Relaxed structures from a DFT study of atomic H adsorbed on Al/Ni-terminated NiAl(110) precovered with 12.8 Al per nm²

They can include metastable forms and reference structures, such as a clean host or a free molecule. Learned potentials proposed many of the starting structures, and made any amorphous part.

A slab (Al44HNi32), relaxed in rev-vdW-DF2 with the first 32 atoms held:
77
Lattice="9.9787 0 0 -3.3262 9.408 0 0 0 25" pbc="T T F"
Ni 0 0 6
Al 2.495 0 6
Ni 4.989 0 6
Al 7.484 0 6
Al -0.832 2.352 6
Ni 1.663 2.352 6
Al 4.158 2.352 6
Ni 6.652 2.352 6
Ni -1.663 4.704 6
Al 0.832 4.704 6
Ni 3.326 4.704 6
Al 5.821 4.704 6
Al -2.495 7.056 6
Ni 0 7.056 6
Al 2.495 7.056 6
Ni 4.989 7.056 6
Al 0.832 1.176 8.037
Ni 3.326 1.176 8.037
Al 5.821 1.176 8.037
Ni 8.316 1.176 8.037
Ni 0 3.528 8.037
Al 2.495 3.528 8.037
Ni 4.989 3.528 8.037
Al 7.484 3.528 8.037
Al -0.832 5.88 8.037
Ni 1.663 5.88 8.037
Al 4.158 5.88 8.037
Ni 6.653 5.88 8.037
Ni -1.663 8.232 8.037
Al 0.832 8.232 8.037
Ni 3.326 8.232 8.037
Al 5.821 8.232 8.037
Al -0.823 2.338 10.03
Ni 3.325 4.712 10.044
Al 7.483 7.046 10.05
Al -0.835 9.402 10.04
Al 4.16 9.396 10.026
Ni 4.984 0.006 10.061
Ni 6.67 2.347 10.059
Ni 1.691 2.366 10.069
Al 4.189 2.386 10.098
Ni -1.66 4.696 10.079
Al 0.855 4.731 10.081
Al 5.812 4.671 10.111
Al 2.478 7.041 10.083
Ni 4.988 7.03 10.065
Ni -0.009 7.059 10.055
Ni 6.655 9.395 10.059
Ni 3.313 1.138 12.032
Ni 8.331 1.125 11.989
Ni 0.002 3.488 12.006
Ni -1.66 8.224 12.031
Ni 3.357 8.269 12.05
Al 0.836 1.166 12.121
Al 5.802 1.192 12.088
Al 2.519 3.51 12.107
Al 7.499 3.531 12.129
Al -0.79 5.865 12.118
Al 4.16 5.882 12.078
Ni 6.694 5.893 12.092
Al 0.86 8.218 12.117
Al 5.832 8.217 12.131
Ni 1.702 5.878 12.261
Ni 5.061 3.566 12.463
Al 7.423 0.059 14.119
Al 9.108 2.373 14.074
Al 0.673 4.451 14.148
Al -2.395 7.044 14.121
Al -0.784 9.378 14.103
Al 3.946 2.125 14.2
Al 2.744 7.243 14.185
Al 5.807 5.162 14.253
Al 6.5 2.563 14.537
Al 3.248 4.656 14.565
Al 0.209 6.959 14.671
Al 6.642 9.406 14.743
H 6.41 4.07 15.466

A slab (Al44HNi32), relaxed in rev-vdW-DF2 with the first 32 atoms held:
77
Lattice="9.9787 0 0 -3.3262 9.408 0 0 0 25" pbc="T T F"
Ni 0 0 6
Al 2.495 0 6
Ni 4.989 0 6
Al 7.484 0 6
Al -0.832 2.352 6
Ni 1.663 2.352 6
Al 4.158 2.352 6
Ni 6.652 2.352 6
Ni -1.663 4.704 6
Al 0.832 4.704 6
Ni 3.326 4.704 6
Al 5.821 4.704 6
Al -2.495 7.056 6
Ni 0 7.056 6
Al 2.495 7.056 6
Ni 4.989 7.056 6
Al 0.832 1.176 8.037
Ni 3.326 1.176 8.037
Al 5.821 1.176 8.037
Ni 8.316 1.176 8.037
Ni 0 3.528 8.037
Al 2.495 3.528 8.037
Ni 4.989 3.528 8.037
Al 7.484 3.528 8.037
Al -0.832 5.88 8.037
Ni 1.663 5.88 8.037
Al 4.158 5.88 8.037
Ni 6.653 5.88 8.037
Ni -1.663 8.232 8.037
Al 0.832 8.232 8.037
Ni 3.326 8.232 8.037
Al 5.821 8.232 8.037
Al 0.842 4.705 10.038
Al 2.497 7.046 10.038
Al -2.497 7.066 10.038
Ni 0 7.056 10.011
Al -0.842 9.407 10.038
Ni 4.994 0.007 10.051
Al 7.493 0.01 10.081
Al 9.14 2.34 10.081
Ni 1.663 2.352 10.086
Al 4.165 2.364 10.081
Ni 6.652 2.352 10.09
Ni 3.324 4.706 10.09
Al 5.812 4.694 10.081
Ni 8.31 4.697 10.051
Ni 4.989 7.056 10.086
Ni -3.324 9.407 10.091
Al -0.807 5.915 12.03
Al 0.807 8.197 12.029
Ni 3.303 1.124 12.059
Al 5.798 1.144 12.127
Ni 8.289 1.195 12.145
Ni 5.016 3.509 12.145
Ni 0.023 3.58 12.059
Al 7.507 3.56 12.127
Ni 1.707 5.849 12.052
Ni 6.694 5.919 12.059
Ni 3.285 8.193 12.059
Ni -1.707 8.263 12.052
Al 0.824 1.2 12.152
Al 2.502 3.503 12.152
Al 4.184 5.881 12.152
Al 5.795 8.231 12.152
Al 0.644 4.854 14.123
Al -2.29 6.928 14.123
Al 2.29 7.183 14.123
Al -0.642 9.257 14.123
Al 4.009 2.182 14.162
Al -0.681 2.521 14.162
Al 5.931 4.901 14.162
Al 4.049 9.21 14.162
Al 9.973 0.004 14.611
Al 6.653 2.351 14.563
Al 3.333 4.699 14.611
Al 0 7.054 15.586
H 0 7.052 17.184

A slab (Al44HNi32), relaxed in rev-vdW-DF2 with the first 32 atoms held:
77
Lattice="9.9787 0 0 -3.3262 9.408 0 0 0 25" pbc="T T F"
Ni 0 0 6
Al 2.495 0 6
Ni 4.989 0 6
Al 7.484 0 6
Al -0.832 2.352 6
Ni 1.663 2.352 6
Al 4.158 2.352 6
Ni 6.652 2.352 6
Ni -1.663 4.704 6
Al 0.832 4.704 6
Ni 3.326 4.704 6
Al 5.821 4.704 6
Al -2.495 7.056 6
Ni 0 7.056 6
Al 2.495 7.056 6
Ni 4.989 7.056 6
Al 0.832 1.176 8.037
Ni 3.326 1.176 8.037
Al 5.821 1.176 8.037
Ni 8.316 1.176 8.037
Ni 0 3.528 8.037
Al 2.495 3.528 8.037
Ni 4.989 3.528 8.037
Al 7.484 3.528 8.037
Al -0.832 5.88 8.037
Ni 1.663 5.88 8.037
Al 4.158 5.88 8.037
Ni 6.653 5.88 8.037
Ni -1.663 8.232 8.037
Al 0.832 8.232 8.037
Ni 3.326 8.232 8.037
Al 5.821 8.232 8.037
Al 4.161 2.356 10.046
Al 5.813 4.692 10.048
Al -2.487 7.067 10.048
Al -0.835 9.403 10.045
Ni 0.005 0 10.076
Al 7.498 0.015 10.06
Al 9.134 2.337 10.06
Ni 1.655 2.357 10.08
Ni 6.648 2.352 10.077
Ni -1.663 4.704 10.076
Al 0.841 4.721 10.06
Ni 3.328 4.699 10.077
Al 2.485 7.038 10.059
Ni -0.002 7.06 10.076
Ni 4.99 7.056 10.075
Ni 1.671 9.403 10.079
Ni 3.326 1.176 12.036
Ni 0.003 3.526 12.029
Ni 6.652 5.88 12.033
Ni 3.322 8.234 12.029
Al 0.833 1.179 12.128
Al 5.82 1.171 12.128
Ni 8.316 1.175 12.149
Al 2.491 3.525 12.129
Ni 4.979 3.511 12.073
Al 7.491 3.535 12.123
Al -0.835 5.872 12.123
Ni 1.665 5.88 12.147
Al 4.162 5.888 12.123
Ni -1.651 8.248 12.073
Al 0.835 8.235 12.127
Al 5.815 8.225 12.123
Al 2.574 0.112 14.131
Al 4.08 2.241 14.131
Al -0.762 2.481 14.142
Al 0.733 4.598 14.142
Al 5.873 4.778 14.072
Al 7.431 6.982 14.072
Al 2.592 7.163 14.142
Al 4.09 9.278 14.142
Al 0.005 0.028 14.676
Al 6.65 2.325 14.674
Al 3.302 4.691 14.677
Al 0.023 7.071 14.676
H 6.652 5.88 15.215
